Relaxed crystal structures

Zn2MnWS6 (C2/m), relaxed in r2SCAN+rVV10:
{"group": "C2/m", "cell": {"a": 35.385, "b": 3.492, "c": 12.157, "beta": 91.78}, "sites": [["Zn", "4i", 0.1464, 0, 0.0187], ["Zn", "4i", 0.148, 0, 0.517], ["Zn", "4i", 0.3533, 0, 0.2299], ["Zn", "4i", 0.355, 0, 0.7334], ["Mn", "4i", 0.2496, 0, 0.372], ["Mn", "4i", 0.2505, 0, 0.8731], ["W", "2a", 0, 0, 0], ["W", "2c", 0, 0, 0.5], ["W", "4i", 0.4995, 0, 0.284], ["S", "4i", 0.0349, 0, 0.1827], ["S", "4i", 0.0435, 0, 0.6627], ["S", "4i", 0.119, 0, 0.3508], ["S", "4i", 0.1192, 0, 0.8498], ["S", "4i", 0.2131, 0, 0.0315], ["S", "4i", 0.2138, 0, 0.5326], ["S", "4i", 0.2866, 0, 0.2157], ["S", "4i", 0.2879, 0, 0.7174], ["S", "4i", 0.3786, 0, 0.4003], ["S", "4i", 0.3816, 0, 0.9017], ["S", "4i", 0.457, 0, 0.571], ["S", "4i", 0.4633, 0, 0.0887]]}

Zn2MnWS6 (C2), relaxed in r2SCAN+rVV10:
{"group": "C2", "cell": {"a": 5.388, "b": 15.723, "c": 5.346, "beta": 88.69}, "sites": [["W", "2a", 0, 0, 0], ["Mn", "2b", 0, 0.1727, 0.5], ["Zn", "2a", 0, 0.3263, 0], ["Zn", "2b", 0, 0.8289, 0.5], ["S", "4c", 0.2406, 0.0765, 0.2297], ["S", "4c", 0.263, 0.2482, 0.7587], ["S", "4c", 0.2499, 0.4216, 0.2491]]}

Zn2MnWS6 (P3), relaxed in r2SCAN+rVV10:
{"group": "P3", "cell": {"a": 6.484, "c": 21.727}, "sites": [["W", "1a", 0, 0, 0], ["W", "3d", 0.5001, 0.0002, -0.0003], ["S", "1b", "1/3", "2/3", 0.0704], ["S", "3d", 0.8332, 0.6664, 0.0707], ["S", "1b", "1/3", "2/3", 0.9286], ["S", "3d", 0.8336, 0.6672, 0.9291], ["S", "1a", 0, 0, 0.2167], ["S", "3d", 0.5012, 0.0003, 0.2144], ["Mn", "1b", "1/3", "2/3", 0.2768], ["Mn", "3d", 0.8307, 0.663, 0.2775], ["S", "1c", "2/3", "1/3", 0.3424], ["S", "3d", 0.1685, 0.3331, 0.339], ["Zn", "1c", "2/3", "1/3", 0.4704], ["Zn", "1a", 0, 0, 0.478], ["S", "3d", 0.3342, 0.9782, 0.4872], ["Zn", "3d", 0.3362, 0.0032, 0.5908], ["S", "3d", 0.6654, -0.0026, 0.6336], ["Zn", "3d", 0.7638, 0.0969, 0.7326], ["S", "1a", 0, 0, 0.786], ["S", "1c", "2/3", "1/3", 0.7859]]}

Zn2MnWS6 (P1), relaxed in r2SCAN+rVV10:
{"group": "P1", "cell": {"a": 6.47, "b": 6.47, "c": 41.862, "alpha": 89.63, "beta": 89.77, "gamma": 60.15}, "sites": [["Zn", "1a", 0, 0, 0], ["Zn", "1a", 0.0004, 0.6614, 0.1485], ["Zn", "1a", 0.005, 0.3269, 0.0747], ["Zn", "1a", 0.0472, 0.2749, 0.2987], ["Zn", "1a", 0.3309, 0.706, 0.2989], ["Zn", "1a", 0.3327, 0.3348, 0.2244], ["Zn", "1a", 0.334, 0.9945, 0.1516], ["Zn", "1a", 0.3351, 0.3356, 0], ["Zn", "1a", 0.335, 0.6669, 0.0747], ["Zn", "1a", 0.337, 0.0009, 0.9505], ["Zn", "1a", 0.6165, 0.9899, 0.2988], ["Zn", "1a", 0.6651, 0.9968, 0.0747], ["Zn", "1a", 0.6671, 0.3281, 0.1485], ["Zn", "1a", 0.6719, 0.6634, 0], ["Zn", "1a", 0.6749, 0.6501, 0.2244], ["Zn", "1a", 0.9902, 0.9925, 0.2243], ["Mn", "1a", 0.0031, 0.1604, 0.8639], ["Mn", "1a", 0.0154, 0.6635, 0.8643], ["Mn", "1a", 0.1789, 0.8412, 0.4294], ["Mn", "1a", 0.1864, 0.3492, 0.429], ["Mn", "1a", 0.5099, 0.6518, 0.864], ["Mn", "1a", 0.5193, 0.1669, 0.8642], ["Mn", "1a", 0.6786, 0.3408, 0.4304], ["Mn", "1a", 0.6869, 0.8488, 0.429], ["W", "1a", 0.1805, 0.3339, 0.7214], ["W", "1a", 0.1805, 0.834, 0.7214], ["W", "1a", 0.3482, 0.0061, 0.5736], ["W", "1a", 0.3482, 0.5061, 0.5736], ["W", "1a", 0.6805, 0.334, 0.7214], ["W", "1a", 0.6804, 0.834, 0.7214], ["W", "1a", 0.8482, 0.0061, 0.5736], ["W", "1a", 0.8482, 0.5061, 0.5736], ["S", "1a", 0.0049, 0.3245, 0.1298], ["S", "1a", 0.0119, 0.3245, 0.9774], ["S", "1a", 0.0134, 0.1799, 0.3981], ["S", "1a", 0.0161, 0.6795, 0.3955], ["S", "1a", 0.1784, 0.8295, 0.8311], ["S", "1a", 0.1803, 0.3281, 0.8328], ["S", "1a", 0.1811, 0.338, 0.6104], ["S", "1a", 0.1811, 0.8379, 0.6104], ["S", "1a", 0.1817, 0.3406, 0.5368], ["S", "1a", 0.1818, 0.8409, 0.5368], ["S", "1a", 0.3309, 0.9893, 0.3354], ["S", "1a", 0.3325, 0.3603, 0.2793], ["S", "1a", 0.3333, 0.9927, 0.2071], ["S", "1a", 0.3344, 0.6655, 0.1297], ["S", "1a", 0.3354, 0.3342, 0.055], ["S", "1a", 0.3355, 0.6767, 0.9777], ["S", "1a", 0.3452, 0.4902, 0.8977], ["S", "1a", 0.3448, 0.9933, 0.8952], ["S", "1a", 0.3459, 0.512, 0.4631], ["S", "1a", 0.3475, 0.0021, 0.6846], ["S", "1a", 0.3469, 0.4993, 0.7582], ["S", "1a", 0.347, 0.9994, 0.7582], ["S", "1a", 0.3475, 0.5022, 0.6846], ["S", "1a", 0.3497, 0.0111, 0.4607], ["S", "1a", 0.5169, 0.6768, 0.3981], ["S", "1a", 0.5176, 0.1812, 0.3959], ["S", "1a", 0.6595, 0.001, 0.9778], ["S", "1a", 0.664, 0.995, 0.1297], ["S", "1a", 0.6665, 0.3263, 0.2033], ["S", "1a", 0.6727, 0.66, 0.055], ["S", "1a", 0.6783, 0.8284, 0.8329], ["S", "1a", 0.6793, 0.3297, 0.8307], ["S", "1a", 0.6811, 0.3379, 0.6104], ["S", "1a", 0.6812, 0.838, 0.6104], ["S", "1a", 0.6818, 0.3408, 0.5368], ["S", "1a", 0.6816, 0.8407, 0.5368], ["S", "1a", 0.7015, 0.6208, 0.2794], ["S", "1a", 0.8428, 0.4939, 0.8958], ["S", "1a", 0.8471, 0.4994, 0.7582], ["S", "1a", 0.847, 0.9927, 0.8976], ["S", "1a", 0.8468, 0.9993, 0.7582], ["S", "1a", 0.8475, 0.0021, 0.6846], ["S", "1a", 0.8475, 0.5021, 0.6846], ["S", "1a", 0.8504, 0.5118, 0.461], ["S", "1a", 0.8508, 0.0071, 0.4631], ["S", "1a", 0.9622, 0.9907, 0.2792], ["S", "1a", 0.9987, 0.9973, 0.055], ["S", "1a", 0.9998, 0.6595, 0.2033]]}

Zn2MnWS6 (P1), relaxed in r2SCAN+rVV10:
{"group": "P1", "cell": {"a": 6.404, "b": 6.404, "c": 42.704, "alpha": 90.04, "beta": 92.35, "gamma": 119.89}, "sites": [["Zn", "1a", 0, 0, 0], ["Zn", "1a", 0.0197, 0.6748, 0.0642], ["Zn", "1a", 0.0507, 0.359, 0.1388], ["Zn", "1a", 0.0768, 0.0385, 0.2125], ["Zn", "1a", 0.1035, 0.7155, 0.2868], ["Zn", "1a", 0.3335, 0.6666, 0], ["Zn", "1a", 0.3598, 0.3447, 0.0643], ["Zn", "1a", 0.3833, 0.0244, 0.1388], ["Zn", "1a", 0.4102, 0.705, 0.213], ["Zn", "1a", 0.4406, 0.3887, 0.2869], ["Zn", "1a", 0.4666, 0.7359, 0.3613], ["Zn", "1a", 0.6898, 0.0149, 0.0643], ["Zn", "1a", 0.7162, 0.6918, 0.1388], ["Zn", "1a", 0.7434, 0.3718, 0.2128], ["Zn", "1a", 0.7673, 0.0524, 0.2868], ["Zn", "1a", 0.8011, 0.4011, 0.3614], ["Mn", "1a", 0.1344, 0.069, 0.3611], ["Mn", "1a", 0.3069, 0.9883, 0.9145], ["Mn", "1a", 0.478, 0.999, 0.7799], ["Mn", "1a", 0.4795, 0.4964, 0.7795], ["Mn", "1a", 0.6354, 0.6452, 0.9144], ["Mn", "1a", 0.9636, 0.317, 0.9144], ["Mn", "1a", 0.9731, 0.5025, 0.7797], ["Mn", "1a", 0.9774, 0.9959, 0.7794], ["W", "1a", 0.2578, 0.1387, 0.6374], ["W", "1a", 0.2577, 0.6387, 0.6374], ["W", "1a", 0.3699, 0.4447, 0.492], ["W", "1a", 0.3715, 0.9457, 0.492], ["W", "1a", 0.7577, 0.1387, 0.6374], ["W", "1a", 0.7577, 0.6387, 0.6374], ["W", "1a", 0.8709, 0.4449, 0.492], ["W", "1a", 0.8709, 0.9442, 0.492], ["S", "1a", 0.0328, 0.3485, 0.085], ["S", "1a", 0.0571, 0.0285, 0.1588], ["S", "1a", 0.0836, 0.7096, 0.2328], ["S", "1a", 0.1113, 0.0561, 0.3073], ["S", "1a", 0.1421, 0.3992, 0.38], ["S", "1a", 0.1536, 0.3383, 0.8111], ["S", "1a", 0.1581, 0.8399, 0.8124], ["S", "1a", 0.1906, 0.1046, 0.4555], ["S", "1a", 0.1911, 0.6064, 0.4557], ["S", "1a", 0.2174, 0.1184, 0.5283], ["S", "1a", 0.2174, 0.619, 0.5283], ["S", "1a", 0.297, 0.3106, 0.8869], ["S", "1a", 0.2977, 0.6587, 0.7478], ["S", "1a", 0.2989, 0.1575, 0.7471], ["S", "1a", 0.3121, 0.6554, 0.942], ["S", "1a", 0.3615, 0.0127, 0.085], ["S", "1a", 0.3627, 0.3348, 0.0108], ["S", "1a", 0.3906, 0.6952, 0.1591], ["S", "1a", 0.4111, 0.4652, 0.601], ["S", "1a", 0.4111, 0.9652, 0.601], ["S", "1a", 0.4162, 0.3739, 0.2329], ["S", "1a", 0.4377, 0.4788, 0.6738], ["S", "1a", 0.4379, 0.9788, 0.6738], ["S", "1a", 0.4447, 0.7232, 0.3065], ["S", "1a", 0.4678, 0.0728, 0.38], ["S", "1a", 0.6242, 0.9829, 0.8868], ["S", "1a", 0.6459, 0.3223, 0.9425], ["S", "1a", 0.6554, 0.3367, 0.8126], ["S", "1a", 0.6569, 0.8349, 0.8118], ["S", "1a", 0.6702, 0.0274, 0.0108], ["S", "1a", 0.6893, 0.6035, 0.4557], ["S", "1a", 0.692, 0.1046, 0.4557], ["S", "1a", 0.697, 0.6839, 0.085], ["S", "1a", 0.7168, 0.6177, 0.5283], ["S", "1a", 0.7181, 0.1185, 0.5283], ["S", "1a", 0.7238, 0.3618, 0.1589], ["S", "1a", 0.7518, 0.0422, 0.2328], ["S", "1a", 0.7783, 0.3896, 0.3066], ["S", "1a", 0.7966, 0.6598, 0.7466], ["S", "1a", 0.7996, 0.1612, 0.7476], ["S", "1a", 0.8149, 0.7463, 0.3794], ["S", "1a", 0.9111, 0.4652, 0.601], ["S", "1a", 0.9111, 0.9651, 0.601], ["S", "1a", 0.9379, 0.4788, 0.6738], ["S", "1a", 0.9379, 0.9789, 0.6738], ["S", "1a", 0.9545, 0.6414, 0.8867], ["S", "1a", 0.978, 0.6427, 0.0108], ["S", "1a", 0.9785, 0.9887, 0.942]]}

Zn2MnWS6 (P-3), relaxed in r2SCAN+rVV10:
{"group": "P-3", "cell": {"a": 6.425, "c": 42.8}, "sites": [["Mn", "2d", "1/3", "2/3", 0], ["S", "6g", 0.3621, 0, 0.0276], ["Zn", "6g", 0.341, 0, 0.0808], ["S", "6g", 0.6735, 0, 0.101], ["Zn", "6g", 0.6648, -0.0001, 0.1545], ["S", "2c", 0, 0, 0.1754], ["S", "2d", "1/3", "2/3", 0.1738], ["S", "2d", "2/3", "1/3", 0.1738], ["Mn", "2c", 0, 0, 0.2287], ["Zn", "2d", "1/3", "2/3", 0.2284], ["Zn", "2d", "2/3", "1/3", 0.2283], ["S", "6g", 0.3266, 0.0002, 0.2468], ["S", "2c", 0, 0, 0.3224], ["S", "6g", 0.5015, 0.0002, 0.3225], ["W", "2d", "1/3", "2/3", 0.3586], ["W", "6g", 0.8327, 0.6668, 0.3586], ["S", "2c", 0, 0, 0.3948], ["S", "6g", 0.5006, 0, 0.3948], ["S", "2d", "1/3", "2/3", 0.4678], ["S", "6g", 0.8333, 0.6667, 0.4678], ["Mn", "1b", 0, 0, 0.5], ["Mn", "3f", 0.5, 0, 0.5]]}

Zn2MnWS6 (P1), relaxed in r2SCAN+rVV10:
{"group": "P1", "cell": {"a": 6.485, "b": 6.488, "c": 40.923, "alpha": 89.67, "beta": 89.78, "gamma": 60.04}, "sites": [["Zn", "1a", 0, 0, 0], ["Zn", "1a", 0.0001, 0.3438, 0.0806], ["Zn", "1a", 0.3111, 0.3729, 0.0041], ["Zn", "1a", 0.3286, 0.3495, 0.2326], ["Zn", "1a", 0.3333, 0.015, 0.157], ["Zn", "1a", 0.3349, 0.6772, 0.3088], ["Zn", "1a", 0.3378, 0.6865, 0.0794], ["Zn", "1a", 0.66, 0.0152, 0.3088], ["Zn", "1a", 0.6621, 0.0244, 0.0796], ["Zn", "1a", 0.665, 0.3494, 0.157], ["Zn", "1a", 0.6679, 0.6799, 0.2327], ["Zn", "1a", 0.6922, 0.6825, 0.004], ["Zn", "1a", 0.9964, 0.6776, 0.36], ["Zn", "1a", 0.9982, 0.0108, 0.2326], ["Zn", "1a", 0.9978, 0.3407, 0.3089], ["Zn", "1a", 0.9992, 0.6828, 0.1548], ["Mn", "1a", 0.1522, 0.3366, 0.4477], ["Mn", "1a", 0.1582, 0.8543, 0.4474], ["Mn", "1a", 0.3155, 0.9979, 0.8933], ["Mn", "1a", 0.3368, 0.4987, 0.8904], ["Mn", "1a", 0.6415, 0.8457, 0.4475], ["Mn", "1a", 0.6542, 0.35, 0.4472], ["Mn", "1a", 0.7941, 0.4757, 0.8902], ["Mn", "1a", 0.8157, 0.023, 0.8906], ["W", "1a", 0.3175, 0.009, 0.5933], ["W", "1a", 0.3174, 0.5091, 0.5933], ["W", "1a", 0.4829, 0.1707, 0.7445], ["W", "1a", 0.4828, 0.6708, 0.7446], ["W", "1a", 0.8175, 0.009, 0.5933], ["W", "1a", 0.8175, 0.5091, 0.5933], ["W", "1a", 0.983, 0.1706, 0.7446], ["W", "1a", 0.9828, 0.6706, 0.7444], ["S", "1a", 0.0011, 0.327, 0.0239], ["S", "1a", 0.001, 0.6731, 0.968], ["S", "1a", 0.1462, 0.3348, 0.8605], ["S", "1a", 0.154, 0.8389, 0.8581], ["S", "1a", 0.315, 0.503, 0.782], ["S", "1a", 0.3162, 0.003, 0.7822], ["S", "1a", 0.3165, 0.0051, 0.707], ["S", "1a", 0.3168, 0.5051, 0.7069], ["S", "1a", 0.3173, 0.5135, 0.4794], ["S", "1a", 0.3188, 0.0123, 0.4818], ["S", "1a", 0.3205, 0.3541, 0.331], ["S", "1a", 0.3291, 0.3512, 0.1757], ["S", "1a", 0.3353, 0.0162, 0.1002], ["S", "1a", 0.3345, 0.6794, 0.2519], ["S", "1a", 0.3513, 0.6892, 0.0224], ["S", "1a", 0.4825, 0.6643, 0.927], ["S", "1a", 0.4829, 0.6815, 0.4132], ["S", "1a", 0.4838, 0.1745, 0.6309], ["S", "1a", 0.4839, 0.6746, 0.6309], ["S", "1a", 0.4844, 0.6769, 0.5557], ["S", "1a", 0.4845, 0.1771, 0.5557], ["S", "1a", 0.4863, 0.1706, 0.9246], ["S", "1a", 0.4865, 0.1789, 0.415], ["S", "1a", 0.6416, 0.3262, 0.8537], ["S", "1a", 0.6499, 0.0396, 0.0226], ["S", "1a", 0.652, 0.8322, 0.8607], ["S", "1a", 0.6612, 0.0163, 0.252], ["S", "1a", 0.664, 0.3523, 0.1002], ["S", "1a", 0.6687, 0.6815, 0.1757], ["S", "1a", 0.6741, 0.6772, 0.3307], ["S", "1a", 0.8162, 0.0019, 0.782], ["S", "1a", 0.8162, 0.5031, 0.7821], ["S", "1a", 0.8163, 0.5049, 0.7069], ["S", "1a", 0.8165, 0.0054, 0.7069], ["S", "1a", 0.8178, 0.0117, 0.4793], ["S", "1a", 0.8184, 0.5118, 0.481], ["S", "1a", 0.9809, 0.665, 0.9183], ["S", "1a", 0.9844, 0.1614, 0.928], ["S", "1a", 0.9839, 0.1746, 0.6309], ["S", "1a", 0.9844, 0.1768, 0.5557], ["S", "1a", 0.9838, 0.6745, 0.6309], ["S", "1a", 0.9854, 0.183, 0.4133], ["S", "1a", 0.9845, 0.677, 0.5557], ["S", "1a", 0.9859, 0.681, 0.4158], ["S", "1a", 0.9976, 0, 0.3306], ["S", "1a", 0.9981, 0.3428, 0.252], ["S", "1a", 0.9988, 0.0129, 0.1756], ["S", "1a", 0.9998, 0.6843, 0.0975]]}

Zn2MnWS6 (P1), relaxed in r2SCAN+rVV10:
{"group": "P1", "cell": {"a": 6.372, "b": 6.446, "c": 43.467, "alpha": 90.88, "beta": 91.32, "gamma": 119.42}, "sites": [["Zn", "1a", 0, 0, 0], ["Zn", "1a", 0.0021, 0.0353, 0.1519], ["Zn", "1a", 0.1189, 0.2704, 0.85], ["Zn", "1a", 0.1831, 0.3269, 0.0809], ["Zn", "1a", 0.3045, 0.6565, 0.802], ["Zn", "1a", 0.3478, 0.6989, 0.9655], ["Zn", "1a", 0.3954, 0.7338, 0.1291], ["Zn", "1a", 0.4667, 0.971, 0.8812], ["Zn", "1a", 0.5141, 0.0129, 0.0499], ["Zn", "1a", 0.6019, 0.2514, 0.802], ["Zn", "1a", 0.6406, 0.2847, 0.9655], ["Zn", "1a", 0.6918, 0.3297, 0.1287], ["Zn", "1a", 0.8126, 0.6574, 0.8504], ["Zn", "1a", 0.8774, 0.7149, 0.0809], ["Zn", "1a", 0.8977, 0.9476, 0.7798], ["Zn", "1a", 0.9811, 0.9837, 0.931], ["Mn", "1a", 0.0733, 0.7255, 0.2559], ["Mn", "1a", 0.0836, 0.2191, 0.2546], ["Mn", "1a", 0.188, 0.8142, 0.6755], ["Mn", "1a", 0.198, 0.3059, 0.6742], ["Mn", "1a", 0.5732, 0.2256, 0.2552], ["Mn", "1a", 0.5825, 0.7179, 0.2546], ["Mn", "1a", 0.6881, 0.3143, 0.6757], ["Mn", "1a", 0.698, 0.8064, 0.6749], ["W", "1a", 0.2823, 0.0817, 0.3936], ["W", "1a", 0.2823, 0.5818, 0.3936], ["W", "1a", 0.4886, 0.4503, 0.5366], ["W", "1a", 0.4887, 0.9503, 0.5366], ["W", "1a", 0.7823, 0.0817, 0.3936], ["W", "1a", 0.7823, 0.5817, 0.3936], ["W", "1a", 0.9887, 0.4502, 0.5365], ["W", "1a", 0.9886, 0.9503, 0.5366], ["S", "1a", 0.0172, 0.4727, 0.6447], ["S", "1a", 0.0168, 0.9683, 0.6424], ["S", "1a", 0.0198, 0.7185, 0.1333], ["S", "1a", 0.1022, 0.9716, 0.881], ["S", "1a", 0.1494, 0.013, 0.05], ["S", "1a", 0.2395, 0.2656, 0.7975], ["S", "1a", 0.2538, 0.0631, 0.2877], ["S", "1a", 0.2543, 0.5601, 0.2855], ["S", "1a", 0.2758, 0.3004, 0.9655], ["S", "1a", 0.3124, 0.1094, 0.5009], ["S", "1a", 0.3125, 0.6094, 0.5009], ["S", "1a", 0.3311, 0.3442, 0.1331], ["S", "1a", 0.3321, 0.1261, 0.5722], ["S", "1a", 0.3319, 0.6264, 0.5722], ["S", "1a", 0.3658, 0.6447, 0.7052], ["S", "1a", 0.3668, 0.1513, 0.7078], ["S", "1a", 0.3993, 0.8813, 0.225], ["S", "1a", 0.4034, 0.3823, 0.2221], ["S", "1a", 0.4388, 0.4059, 0.358], ["S", "1a", 0.439, 0.9056, 0.358], ["S", "1a", 0.4452, 0.6544, 0.8537], ["S", "1a", 0.4586, 0.4226, 0.4292], ["S", "1a", 0.4585, 0.9227, 0.4292], ["S", "1a", 0.508, 0.7095, 0.0773], ["S", "1a", 0.5184, 0.9729, 0.645], ["S", "1a", 0.52, 0.4713, 0.6425], ["S", "1a", 0.5549, 0.9463, 0.7707], ["S", "1a", 0.6125, 0.9829, 0.9297], ["S", "1a", 0.6322, 0, 0.0013], ["S", "1a", 0.6641, 0.041, 0.16], ["S", "1a", 0.7505, 0.5602, 0.2877], ["S", "1a", 0.7535, 0.0602, 0.2852], ["S", "1a", 0.755, 0.2739, 0.8538], ["S", "1a", 0.8125, 0.1093, 0.5009], ["S", "1a", 0.8124, 0.6094, 0.5009], ["S", "1a", 0.818, 0.33, 0.077], ["S", "1a", 0.832, 0.1264, 0.5722], ["S", "1a", 0.8321, 0.6261, 0.5722], ["S", "1a", 0.8686, 0.6515, 0.7082], ["S", "1a", 0.871, 0.1499, 0.7054], ["S", "1a", 0.9045, 0.3862, 0.2247], ["S", "1a", 0.9063, 0.8824, 0.2223], ["S", "1a", 0.9268, 0.6395, 0.7981], ["S", "1a", 0.9391, 0.4057, 0.358], ["S", "1a", 0.9388, 0.9059, 0.358], ["S", "1a", 0.9585, 0.4226, 0.4292], ["S", "1a", 0.9585, 0.9226, 0.4292], ["S", "1a", 0.9671, 0.6827, 0.9655]]}

Zn2MnWS6 (Pc), relaxed in r2SCAN+rVV10:
{"group": "Pc", "cell": {"a": 21.464, "b": 6.424, "c": 5.74, "beta": 89.86}, "sites": [["Zn", "2a", 0, 0.1085, 0], ["Zn", "2a", 0.069, 0.3398, 0.5454], ["Zn", "2a", 0.1732, 0.1603, 0.0445], ["Zn", "2a", 0.242, 0.3914, 0.4977], ["Mn", "2a", 0.7647, 0.1297, 0.5808], ["Mn", "2a", 0.7643, 0.3827, 0.0806], ["W", "2a", 0.4867, 0.1252, 0.2602], ["W", "2a", 0.4867, 0.3746, 0.7614], ["S", "2a", 0.0775, 0.3127, 0.1471], ["S", "2a", 0.1646, 0.1872, 0.6464], ["S", "2a", 0.2687, 0.2959, 0.1381], ["S", "2a", 0.4153, 0.1239, 0.9284], ["S", "2a", 0.4153, 0.3751, 0.4307], ["S", "2a", 0.5581, 0.1245, 0.9279], ["S", "2a", 0.558, 0.375, 0.4285], ["S", "2a", 0.7032, 0.1255, 0.25], ["S", "2a", 0.7002, 0.3741, 0.7529], ["S", "2a", 0.8261, 0.1257, 0.9134], ["S", "2a", 0.8288, 0.3751, 0.4065], ["S", "2a", 0.9736, 0.2044, 0.6409]]}
